Relaxed crystal structures

CaPb3Cl8 (R-3m), relaxed in HSE06+D3:
{"group": "R-3m", "cell": {"a": 4.297, "c": 65.467}, "sites": [["Ca", "3a", 0, 0, 0], ["Pb", "3b", 0, 0, 0.5], ["Pb", "6c", 0, 0, 0.4144], ["Cl", "6c", 0, 0, 0.0585], ["Cl", "6c", 0, 0, 0.144], ["Cl", "6c", 0, 0, 0.2296], ["Cl", "6c", 0, 0, 0.3142]]}

PbClF (P4/nmm), relaxed in HSE06+D3:
{"group": "P4/nmm", "origin": 1, "cell": {"a": 4.071, "c": 7.19}, "sites": [["Pb", "2c", 0, 0.5, 0.2073], ["F", "2a", 0, 0, 0], ["Cl", "2c", 0, 0.5, 0.6467]]}

SrPbI2F2 (P4/nmm), relaxed in HSE06+D3:
{"group": "P4/nmm", "origin": 1, "cell": {"a": 4.204, "c": 17.134}, "sites": [["Pb", "2c", 0, 0.5, 0.084], ["Sr", "2c", 0, 0.5, 0.578], ["F", "2a", 0, 0, 0], ["F", "2b", 0, 0, 0.5], ["I", "2c", 0, 0.5, 0.8283], ["I", "2c", 0, 0.5, 0.33]]}

Sr3PbI4F4 (P4mm), relaxed in HSE06+D3:
{"group": "P4mm", "cell": {"a": 4.214, "c": 17.006}, "sites": [["Pb", "1a", 0, 0, 0.0855], ["Sr", "1b", 0.5, 0.5, 0.9228], ["Sr", "1b", 0.5, 0.5, 0.4236], ["Sr", "1a", 0, 0, 0.5803], ["F", "2c", 0.5, 0, -0.0001], ["F", "2c", 0.5, 0, 0.5007], ["I", "1b", 0.5, 0.5, 0.1718], ["I", "1a", 0, 0, 0.8292], ["I", "1a", 0, 0, 0.3298], ["I", "1b", 0.5, 0.5, 0.6706]]}

BaPbI2F2 (P4/nmm), relaxed in HSE06+D3:
{"group": "P4/nmm", "origin": 1, "cell": {"a": 4.424, "c": 15.978}, "sites": [["Pb", "2c", 0, 0.5, 0.0837], ["Ba", "2c", 0, 0.5, 0.5906], ["F", "2a", 0, 0, 0], ["F", "2b", 0, 0, 0.5], ["I", "2c", 0, 0.5, 0.8343], ["I", "2c", 0, 0.5, 0.3145]]}

Ba2PbO4 (I4/mmm), relaxed in HSE06+D3:
{"group": "I4/mmm", "cell": {"a": 4.265, "c": 13.1}, "sites": [["Pb", "2a", 0, 0, 0], ["Ba", "4e", 0, 0, 0.3549], ["O", "4c", 0, 0.5, 0], ["O", "4e", 0, 0, 0.1627]]}

PbMg2I6 (P-3m1), relaxed in HSE06+D3:
{"group": "P-3m1", "cell": {"a": 4.193, "c": 20.467}, "sites": [["Pb", "1a", 0, 0, 0], ["Mg", "2c", 0, 0, 0.3395], ["I", "2d", "1/3", "2/3", 0.0999], ["I", "2d", "1/3", "2/3", 0.4187], ["I", "2d", "1/3", "2/3", 0.7397]]}

PbMg2I6 (P-31m), relaxed in HSE06+D3:
{"group": "P-31m", "cell": {"a": 7.369, "c": 6.797}, "sites": [["Pb", "1a", 0, 0, 0], ["Mg", "2c", "1/3", "2/3", 0], ["I", "6k", 0.3613, 0, 0.2511]]}
